Relaxed structures from a DFT study of these cases:
- bulk tetragonal (P4mm) PbTiO3; stress-free
- bulk cubic perovskite SrRuO3; stress-free
- a shorted capacitor of tetragonal (P4mm) PbTiO3 (001) between SrO-ended SrRuO3(001) electrodes; 9 cation planes thick, ending in TiO2, cubic perovskite SrRuO3 strained to fit the film, abrupt single-domain model

They can include metastable forms, forms that only their symmetry keeps from distorting, and reference structures, such as a clean host or a free molecule. Many lattices were held, and may come from another functional. Learned potentials proposed many of the starting structures, and made any amorphous part.

A periodic stack of film and electrode (24 O, 4 Pb, 3 Ru, 4 Sr and 5 Ti atoms), relaxed in r2SCAN+rVV10 with its third lattice vector free:
40
Lattice="3.8785 0 0 0 3.8785 0 0 0 31.784" pbc="T T T"
O 1.939 0 1.797
O 0 1.939 1.797
Ti 1.939 1.939 1.799
Pb 0 0 3.785
O 1.939 1.939 3.78
O 1.939 0 5.761
O 0 1.939 5.761
Ti 1.939 1.939 5.764
Pb 0 0 7.745
O 1.939 1.939 7.742
O 1.939 0 9.725
O 0 1.939 9.725
Ti 1.939 1.939 9.73
Pb 0 0 11.705
O 1.939 1.939 11.705
O 1.939 0 13.711
O 0 1.939 13.711
Ti 1.939 1.939 13.694
Sr 0 0 15.63
O 1.939 1.939 15.623
O 1.939 0 17.624
O 0 1.939 17.624
Ru 1.939 1.939 17.615
Sr 0 0 19.64
O 1.939 1.939 19.641
O 1.939 0 21.653
O 0 1.939 21.653
Ru 1.939 1.939 21.653
Sr 0 0 23.669
O 1.939 1.939 23.665
O 1.939 0 25.682
O 0 1.939 25.682
Ru 1.939 1.939 25.696
Sr 0 0 27.685
O 1.939 1.939 27.685
O 1.939 0 29.595
O 0 1.939 29.595
Ti 1.939 1.939 29.619
Pb 0 0 31.609
O 1.939 1.939 31.601
